Relaxed point defects in Mg2C (Fm-3m)

Each is one defect in a periodic cell, named by the atoms that it adds and removes. Nearby atoms may have rearranged, and its site needn't be the most stable one. Unless it was free, the lattice is the bulk crystal's, which may come from another functional.

One interstitial Pd atom (C20Mg40Pd, charge +4), relaxed in r2SCAN:
61
Lattice="-2.7109 5.4218 8.1328 8.1328 5.4218 2.7109 -8.1328 5.4218 -2.7109" pbc="T T T"
Mg -6.772 6.757 -1.391
Mg -4.076 6.778 -1.352
Mg -4.035 4.085 -1.308
C -0.018 0.025 0.013
C -2.711 2.712 -0.001
C -5.404 5.396 -0.016
C -0.017 5.4 0.014
C -2.711 8.131 -0.001
Mg -1.388 4.092 1.305
Mg 1.363 4.083 1.312
Mg -6.684 6.688 1.265
Mg -4.018 6.754 1.322
Mg -4.017 9.51 1.322
Mg -1.345 9.487 1.349
Mg -4.063 4.061 1.364
Mg 4.059 4.057 1.36
Mg -1.348 6.787 1.35
Mg 1.346 6.758 1.399
Mg 4.098 6.753 1.403
Mg 1.351 9.506 1.387
C -2.727 5.446 2.691
C 2.728 5.443 2.694
Pd -8.134 8.132 2.708
C -5.48 8.126 2.722
C 0.032 8.134 2.737
C -2.725 10.82 2.692
C 0.012 2.711 2.769
Mg -1.453 4.147 3.972
Mg 1.445 4.146 3.965
Mg -1.351 6.797 4.032
Mg 6.745 6.758 4.017
Mg -1.356 9.458 4.03
Mg -1.448 12.109 3.976
Mg -4.026 6.76 4.073
Mg 1.389 6.798 4.071
Mg 4.073 6.783 4.073
Mg -4.028 9.507 4.071
Mg 1.39 9.46 4.063
Mg -4.105 12.181 4.059
Mg -9.582 9.577 4.153
Mg -6.686 9.575 4.157
C -0.003 5.333 5.421
C -2.683 8.131 5.389
C -5.408 10.866 5.438
C 0.003 10.931 5.42
C -2.653 13.561 5.408
C 2.683 8.132 5.452
Mg -4.071 6.781 6.769
Mg -1.39 6.806 6.779
Mg 1.355 6.804 6.812
Mg -4.072 9.481 6.767
Mg -1.39 9.467 6.77
Mg 1.352 9.465 6.809
Mg 4.025 9.508 6.769
Mg -4.113 12.176 6.807
Mg -1.445 12.119 6.877
Mg 1.453 12.116 6.867
C -0.032 8.131 8.105
C -0.013 13.552 8.074
C 2.727 10.819 8.15
Mg 4.017 9.509 9.52

One interstitial Pd atom (C20Mg40Pd), loosely relaxed in r2SCAN:
61
Lattice="-2.7109 5.4218 8.1328 8.1328 5.4218 2.7109 -8.1328 5.4218 -2.7109" pbc="T T T"
Mg -6.791 6.778 -1.394
Mg -4.072 4.059 -1.313
Mg -4.084 6.772 -1.348
C -2.711 2.711 -0.001
C -5.412 5.419 0.004
C -2.711 8.132 -0.001
Mg -1.35 4.062 1.308
Mg 1.341 4.064 1.315
Mg -6.709 6.728 1.294
Mg -1.337 6.776 1.347
Mg -1.337 9.492 1.347
Mg -4.058 4.067 1.373
Mg 4.047 4.068 1.363
Mg -4.023 6.781 1.361
Mg 1.369 6.779 1.396
Mg 4.061 6.78 1.398
Mg -4.022 9.482 1.359
Mg 1.37 9.486 1.39
C 0.001 2.71 2.606
C -2.707 5.422 2.699
C 2.722 5.423 2.715
Pd -8.133 8.134 2.703
C -5.318 8.132 2.711
C 0.002 8.131 2.715
C -2.707 10.841 2.699
Mg -1.42 4.106 3.991
Mg 1.423 4.114 4.003
Mg 6.782 6.784 4.023
Mg -1.415 12.142 4.002
Mg -4.026 6.78 4.052
Mg -1.336 6.789 4.058
Mg 1.364 6.797 4.085
Mg 4.075 6.774 4.083
Mg -9.556 9.537 4.122
Mg -6.72 9.54 4.131
Mg -4.03 9.487 4.051
Mg -1.338 9.461 4.056
Mg 1.363 9.468 4.083
Mg -4.105 12.202 4.079
C 0 5.488 5.423
C -2.706 8.132 5.419
C 2.706 8.132 5.423
C -5.427 10.844 5.432
C -0.001 10.776 5.42
C -2.815 13.554 5.419
Mg -4.075 6.774 6.759
Mg -1.363 6.798 6.759
Mg 1.338 6.8 6.787
Mg -4.075 9.49 6.756
Mg -1.365 9.47 6.758
Mg 1.335 9.472 6.784
Mg 4.025 9.487 6.791
Mg -4.108 12.204 6.772
Mg -1.42 12.153 6.839
Mg 1.419 12.157 6.844
C -0.002 8.134 8.128
C -2.722 10.843 8.127
C 2.706 10.843 8.143
C -0.001 13.553 8.236
Mg 4.022 9.481 9.482
C 5.411 10.844 10.837

One interstitial Pd atom (C48Mg96Pd, charge +2, atomic moments summing to 1.3 μB), relaxed in r2SCAN:
145
Lattice="5.4218 -10.8437 -5.4218 -5.4218 -5.4218 -10.8437 2.7109 10.8437 -8.1328" pbc="T T T"
C 2.71 -2.718 -21.686
Mg 1.355 -9.485 -20.332
Mg 1.355 -6.781 -20.332
Mg 1.355 -4.089 -20.334
Mg 4.061 -4.07 -20.326
Mg 1.367 -1.402 -20.321
C 2.709 -5.423 -18.974
C -0.003 -2.718 -18.981
C 5.417 -2.713 -18.975
C 2.722 -0.014 -18.962
C -0.005 2.712 -18.958
Mg 1.36 -12.177 -17.625
Mg 1.366 -9.476 -17.626
Mg 1.363 -6.771 -17.627
Mg -1.356 -4.064 -17.629
Mg 1.351 -4.065 -17.628
Mg 4.043 -4.064 -17.62
Mg -1.355 -1.358 -17.613
Mg 1.345 -1.359 -17.617
Mg 4.045 -1.359 -17.619
Mg -1.369 1.345 -17.571
Mg 1.363 1.347 -17.573
Mg -1.369 4.078 -17.572
C 0.016 -10.855 -16.28
C 2.719 -8.125 -16.256
C 0.012 -5.406 -16.284
C -2.708 -2.704 -16.261
C 2.697 -2.71 -16.268
C -0.005 0.007 -16.258
C 5.415 -0.003 -16.266
C -2.71 2.711 -16.258
C 2.708 2.709 -16.258
C -0.003 5.422 -16.258
Mg -1.273 -9.568 -14.996
Mg -1.276 -6.695 -14.996
Mg -1.343 -12.245 -14.92
Mg 1.365 -12.201 -14.911
Mg 1.404 -9.497 -14.92
Mg 1.399 -6.763 -14.921
Mg 4.085 -6.778 -14.902
Mg 1.351 -4.057 -14.918
Mg 4.047 -4.066 -14.918
Mg -1.348 -4.019 -14.923
Mg 4.039 -1.361 -14.916
Mg -1.364 -1.328 -14.903
Mg 1.344 -1.35 -14.912
Mg 6.73 -1.347 -14.901
Mg 4.057 1.347 -14.905
Mg -1.356 1.37 -14.881
Mg 1.348 1.357 -14.885
Mg -1.357 4.068 -14.883
Mg 1.35 4.063 -14.887
C 2.718 -10.841 -13.555
Pd -2.711 -8.134 -13.555
C 0.015 -8.131 -13.556
C -2.711 -5.406 -13.554
C 2.714 -5.425 -13.559
C -0.008 -2.702 -13.559
C 5.414 -2.719 -13.564
C -2.711 0.015 -13.55
C 2.706 -0.004 -13.556
C 5.419 2.703 -13.553
C 2.697 5.406 -13.566
C 8.117 0.012 -13.54
C 0 2.716 -13.537
Mg 1.36 -12.205 -12.2
Mg 1.402 -9.498 -12.188
Mg 4.088 -9.484 -12.201
Mg 1.4 -6.765 -12.189
Mg 4.09 -6.779 -12.2
Mg 1.36 -4.059 -12.213
Mg 4.065 -4.074 -12.21
Mg -4.079 -4.021 -12.189
Mg -1.346 -4.017 -12.191
Mg 1.354 -1.351 -12.209
Mg 4.059 -1.368 -12.213
Mg 6.767 -1.368 -12.195
Mg -1.355 -1.328 -12.201
Mg 4.066 1.327 -12.198
Mg 6.772 1.333 -12.196
Mg -1.349 1.367 -12.185
Mg 1.357 1.351 -12.19
Mg 4.057 4.016 -12.208
Mg -1.353 4.074 -12.189
Mg 1.352 4.059 -12.185
Mg 1.311 6.765 -12.209
Mg -1.274 -9.57 -12.118
Mg -4.149 -6.698 -12.114
Mg -1.274 -6.691 -12.121
C 2.711 -2.716 -10.861
C 2.717 -8.131 -10.845
C 0.014 -5.407 -10.832
C 5.424 -5.421 -10.846
C -2.708 -2.703 -10.846
C 0.005 0.003 -10.843
C 5.422 -0.015 -10.848
C 2.719 2.701 -10.84
C -0.003 5.425 -10.839
C 5.422 5.406 -10.844
C 2.696 8.13 -10.843
Mg 1.357 -9.488 -9.481
Mg 4.063 -9.482 -9.488
Mg 1.362 -6.777 -9.484
Mg 4.072 -6.774 -9.494
Mg -4.067 -4.062 -9.481
Mg -1.354 -4.058 -9.486
Mg 1.361 -4.063 -9.511
Mg 4.067 -4.069 -9.516
Mg 1.362 -1.358 -9.514
Mg 4.066 -1.37 -9.517
Mg -1.347 -1.347 -9.493
Mg 1.368 1.349 -9.486
Mg 4.075 1.329 -9.495
Mg -1.328 1.36 -9.483
Mg 4.059 4.019 -9.476
Mg 1.36 4.057 -9.481
Mg 1.311 6.763 -9.477
Mg -1.347 -6.766 -9.443
Mg 3.987 6.695 -9.402
C 5.423 -8.126 -8.134
C 2.714 -5.422 -8.141
C 0.003 -2.71 -8.141
C 5.421 -2.712 -8.141
C 2.716 -0.007 -8.141
C 0.014 2.709 -8.131
C 2.699 5.406 -8.115
Mg 4.057 -9.486 -6.777
Mg 1.354 -6.786 -6.78
Mg 4.067 -6.782 -6.785
Mg -1.361 -4.067 -6.782
Mg 1.347 -4.078 -6.823
Mg 4.08 -4.078 -6.827
Mg -1.356 -1.356 -6.784
Mg 1.349 -1.347 -6.826
Mg 4.08 -1.345 -6.827
Mg 1.366 1.359 -6.781
Mg 1.36 4.065 -6.771
Mg 1.348 6.771 -6.771
C 2.715 -2.712 -5.441
C -0.01 0.014 -5.437
Mg 1.273 -4.153 -4.144
Mg -1.402 -1.346 -4.077
Mg 1.274 -1.275 -4.149
Mg 1.345 1.401 -4.077
Mg 1.357 4.089 -4.064

One interstitial Pd atom (C48Mg96Pd, charge +1, atomic moments summing to 0.7 μB), relaxed in r2SCAN:
145
Lattice="5.4218 -10.8437 -5.4218 -5.4218 -5.4218 -10.8437 2.7109 10.8437 -8.1328" pbc="T T T"
C 2.708 -2.712 -21.689
Mg 1.355 -9.485 -20.332
Mg 1.356 -6.78 -20.332
Mg 1.356 -4.082 -20.335
Mg 4.063 -4.063 -20.328
Mg 1.366 -1.387 -20.325
C 2.706 -5.421 -18.976
C -0.002 -2.714 -18.98
C 5.402 -2.711 -18.982
C 2.723 -0.012 -18.963
C -0.003 2.712 -18.923
Mg 1.36 -12.186 -17.623
Mg 1.364 -9.48 -17.621
Mg 1.361 -6.774 -17.623
Mg -1.355 -4.066 -17.628
Mg 1.35 -4.064 -17.627
Mg 4.039 -4.067 -17.621
Mg -1.356 -1.356 -17.614
Mg 1.345 -1.356 -17.619
Mg 4.041 -1.357 -17.621
Mg -1.361 1.352 -17.577
Mg 1.356 1.353 -17.58
Mg -1.361 4.073 -17.577
C 0.019 -10.856 -16.281
C 2.729 -8.132 -16.27
C 0.014 -5.408 -16.283
C -2.709 -2.708 -16.262
C 2.695 -2.71 -16.267
C -0.006 -0.001 -16.255
C 5.4 0.007 -16.265
C -2.712 2.712 -16.255
C 2.708 2.712 -16.258
C -0.004 5.427 -16.256
Mg -1.261 -9.549 -14.982
Mg -1.264 -6.716 -14.982
Mg -1.346 -12.231 -14.92
Mg 1.366 -12.197 -14.911
Mg 1.416 -9.486 -14.908
Mg 1.412 -6.78 -14.909
Mg 4.089 -6.778 -14.906
Mg 1.35 -4.067 -14.917
Mg 4.044 -4.066 -14.914
Mg -1.352 -4.033 -14.919
Mg 1.341 -1.355 -14.912
Mg 4.036 -1.357 -14.914
Mg 6.717 -1.358 -14.912
Mg -1.363 -1.339 -14.903
Mg -1.358 1.365 -14.885
Mg 1.349 1.356 -14.889
Mg 4.056 1.353 -14.912
Mg -1.358 4.071 -14.887
Mg 1.351 4.064 -14.891
C 2.733 -10.851 -13.556
Pd -2.711 -8.134 -13.555
C 0.105 -8.134 -13.555
C -2.71 -5.409 -13.554
C 2.726 -5.416 -13.558
C -0.006 -2.707 -13.557
C 5.404 -2.711 -13.55
C -2.71 0.007 -13.551
C 2.703 -0.002 -13.555
C 5.418 2.707 -13.554
C 2.692 5.408 -13.566
C 8.114 0.013 -13.54
C 0.001 2.714 -13.545
Mg 1.361 -12.2 -12.201
Mg 1.414 -9.486 -12.201
Mg 4.092 -9.486 -12.199
Mg 1.413 -6.779 -12.204
Mg 4.094 -6.776 -12.199
Mg 1.362 -4.066 -12.211
Mg 4.068 -4.067 -12.21
Mg -4.076 -4.034 -12.19
Mg -1.347 -4.033 -12.19
Mg 1.354 -1.354 -12.207
Mg 4.06 -1.364 -12.21
Mg 6.769 -1.363 -12.199
Mg -1.355 -1.338 -12.197
Mg 4.065 1.338 -12.201
Mg 6.773 1.342 -12.198
Mg -1.349 1.364 -12.188
Mg 1.356 1.354 -12.192
Mg 4.059 4.033 -12.208
Mg -1.356 4.068 -12.189
Mg 1.349 4.066 -12.188
Mg 1.298 6.779 -12.194
Mg -1.263 -9.549 -12.129
Mg -4.16 -6.717 -12.128
Mg -1.263 -6.715 -12.131
C 2.71 -2.714 -10.854
C 2.731 -8.133 -10.839
C 0.019 -5.408 -10.833
C 5.426 -5.422 -10.844
C -2.707 -2.707 -10.845
C 0.008 0.002 -10.844
C 5.421 -0.007 -10.847
C 2.717 2.707 -10.842
C -0.015 5.416 -10.84
C 5.421 5.409 -10.845
C 2.605 8.134 -10.843
Mg 1.355 -9.487 -9.487
Mg 4.061 -9.488 -9.487
Mg 1.362 -6.778 -9.492
Mg 4.071 -6.78 -9.492
Mg -4.068 -4.063 -9.482
Mg -1.353 -4.061 -9.483
Mg 1.359 -4.064 -9.507
Mg 4.068 -4.072 -9.512
Mg -1.346 -1.353 -9.487
Mg 1.362 -1.356 -9.51
Mg 4.068 -1.365 -9.512
Mg 4.075 1.339 -9.495
Mg -1.324 1.356 -9.484
Mg 1.37 1.355 -9.486
Mg 4.063 4.034 -9.479
Mg 1.36 4.066 -9.482
Mg 1.3 6.78 -9.489
Mg -1.353 -6.771 -9.448
Mg 3.976 6.716 -9.416
C 5.425 -8.131 -8.131
C 2.715 -5.426 -8.142
C 0.003 -2.712 -8.141
C 5.423 -2.712 -8.143
C 2.717 0.001 -8.144
C 0.016 2.71 -8.131
C 2.697 5.408 -8.116
Mg 4.056 -9.491 -6.777
Mg 1.352 -6.782 -6.783
Mg 4.068 -6.78 -6.783
Mg -1.362 -4.066 -6.774
Mg 1.353 -4.073 -6.818
Mg 4.072 -4.073 -6.821
Mg -1.354 -1.357 -6.778
Mg 1.355 -1.352 -6.82
Mg 4.072 -1.352 -6.821
Mg 1.366 1.356 -6.78
Mg 1.362 4.065 -6.771
Mg 1.351 6.774 -6.775
C 2.713 -2.712 -5.475
C -0.012 0.012 -5.435
Mg 1.262 -4.129 -4.134
Mg -1.414 -1.357 -4.064
Mg 1.264 -1.295 -4.137
Mg 1.346 1.388 -4.073
Mg 1.356 4.082 -4.063

One interstitial Pd atom (C48Mg96Pd, charge +3, atomic moments summing to 0.7 μB), relaxed in r2SCAN:
145
Lattice="5.4218 -10.8437 -5.4218 -5.4218 -5.4218 -10.8437 2.7109 10.8437 -8.1328" pbc="T T T"
C 2.704 -2.708 -21.687
Mg 1.355 -9.49 -20.332
Mg 1.355 -6.775 -20.332
Mg 1.353 -4.085 -20.335
Mg 4.058 -4.069 -20.319
Mg 1.374 -1.395 -20.313
C 2.707 -5.422 -18.975
C -0.004 -2.71 -18.987
C 5.414 -2.712 -18.974
C 2.722 -0.012 -18.963
C -0.008 2.713 -18.98
Mg 1.363 -12.18 -17.626
Mg 1.37 -9.476 -17.626
Mg 1.366 -6.771 -17.628
Mg -1.357 -4.063 -17.634
Mg 1.352 -4.065 -17.628
Mg 4.038 -4.064 -17.617
Mg -1.355 -1.359 -17.608
Mg 1.343 -1.36 -17.613
Mg 4.038 -1.36 -17.618
Mg -1.373 1.34 -17.567
Mg 1.363 1.343 -17.572
Mg -1.374 4.085 -17.567
C 0.018 -10.858 -16.282
C 2.721 -8.125 -16.256
C 0.013 -5.405 -16.287
C -2.707 -2.712 -16.255
C 2.693 -2.709 -16.267
C -0.007 0.007 -16.257
C 5.409 0 -16.264
C -2.709 2.712 -16.259
C 2.702 2.71 -16.262
C -0.007 5.423 -16.258
Mg -1.257 -9.559 -15.003
Mg -1.259 -6.702 -15.001
Mg -1.335 -12.237 -14.928
Mg 1.37 -12.2 -14.911
Mg 1.414 -9.498 -14.92
Mg 1.41 -6.762 -14.923
Mg 4.088 -6.778 -14.902
Mg 1.355 -4.059 -14.918
Mg 4.045 -4.066 -14.918
Mg -1.34 -4.026 -14.932
Mg 1.341 -1.351 -14.913
Mg 4.034 -1.363 -14.915
Mg -1.367 -1.331 -14.899
Mg 6.719 -1.346 -14.9
Mg 4.047 1.344 -14.908
Mg -1.357 1.369 -14.878
Mg 1.342 1.359 -14.885
Mg -1.359 4.068 -14.88
Mg 1.347 4.063 -14.885
C -2.714 -10.795 -13.558
C 2.724 -10.844 -13.557
Pd -2.711 -8.134 -13.555
C 0.022 -8.131 -13.557
C -2.707 -5.471 -13.552
C 2.717 -5.426 -13.56
C -0.014 -2.71 -13.557
C 5.412 -2.718 -13.564
C 2.701 -0.003 -13.555
C 2.695 5.408 -13.567
C -2.711 0.013 -13.549
C 8.114 0.014 -13.539
C -0.001 2.717 -13.536
C 5.414 2.711 -13.55
Mg 1.365 -12.204 -12.199
Mg 1.413 -9.498 -12.19
Mg 4.094 -9.484 -12.203
Mg 1.411 -6.764 -12.191
Mg 4.094 -6.779 -12.203
Mg 1.367 -4.061 -12.214
Mg 4.066 -4.074 -12.211
Mg -4.087 -4.029 -12.182
Mg -1.334 -4.023 -12.178
Mg 1.356 -1.351 -12.205
Mg 4.058 -1.367 -12.214
Mg 6.762 -1.367 -12.195
Mg -1.355 -1.331 -12.201
Mg 4.065 1.331 -12.197
Mg 6.77 1.337 -12.194
Mg -1.347 1.367 -12.184
Mg 1.355 1.351 -12.194
Mg 4.046 4.023 -12.22
Mg -1.355 4.075 -12.187
Mg 1.345 4.061 -12.184
Mg 1.3 6.764 -12.207
Mg -1.258 -9.563 -12.114
Mg -4.164 -6.706 -12.106
Mg -1.257 -6.697 -12.118
C 2.712 -2.717 -10.862
C 2.719 -8.132 -10.847
C 0.016 -5.408 -10.831
C 5.426 -5.422 -10.846
C -2.704 -2.711 -10.849
C 0.009 0.003 -10.843
C 5.422 -0.013 -10.849
C 2.725 2.71 -10.841
C -0.006 5.426 -10.838
C 2.689 8.131 -10.841
Mg 1.356 -9.487 -9.483
Mg 4.057 -9.484 -9.489
Mg 1.363 -6.777 -9.488
Mg 4.076 -6.775 -9.501
Mg -4.068 -4.06 -9.477
Mg -1.352 -4.058 -9.48
Mg 1.364 -4.063 -9.513
Mg 4.069 -4.069 -9.519
Mg 1.367 -1.359 -9.514
Mg 4.067 -1.369 -9.521
Mg -1.337 -1.344 -9.49
Mg 4.079 1.332 -9.499
Mg -1.323 1.362 -9.484
Mg 1.37 1.351 -9.485
Mg 4.051 4.026 -9.466
Mg 1.355 4.059 -9.48
Mg 1.301 6.762 -9.476
Mg -1.344 -6.761 -9.441
Mg 3.97 6.702 -9.397
C 5.429 -8.136 -8.134
C 2.718 -5.423 -8.14
C 0.008 -2.71 -8.137
C 5.42 -2.712 -8.14
C 2.718 -0.007 -8.141
C 0.018 2.709 -8.132
C 2.698 5.405 -8.112
Mg 4.052 -9.487 -6.777
Mg 1.352 -6.786 -6.786
Mg 4.068 -6.784 -6.79
Mg -1.363 -4.067 -6.778
Mg 1.344 -4.082 -6.824
Mg 4.085 -4.085 -6.832
Mg -1.356 -1.357 -6.782
Mg 1.349 -1.343 -6.827
Mg 4.085 -1.34 -6.831
Mg 1.367 1.36 -6.785
Mg 1.359 4.065 -6.77
Mg 1.345 6.772 -6.771
C 2.718 -2.713 -5.419
C -0.01 0.012 -5.436
Mg 1.258 -1.282 -4.153
Mg 1.257 -4.147 -4.147
Mg -1.412 -1.346 -4.076
Mg 1.337 1.395 -4.085
Mg 1.358 4.085 -4.062
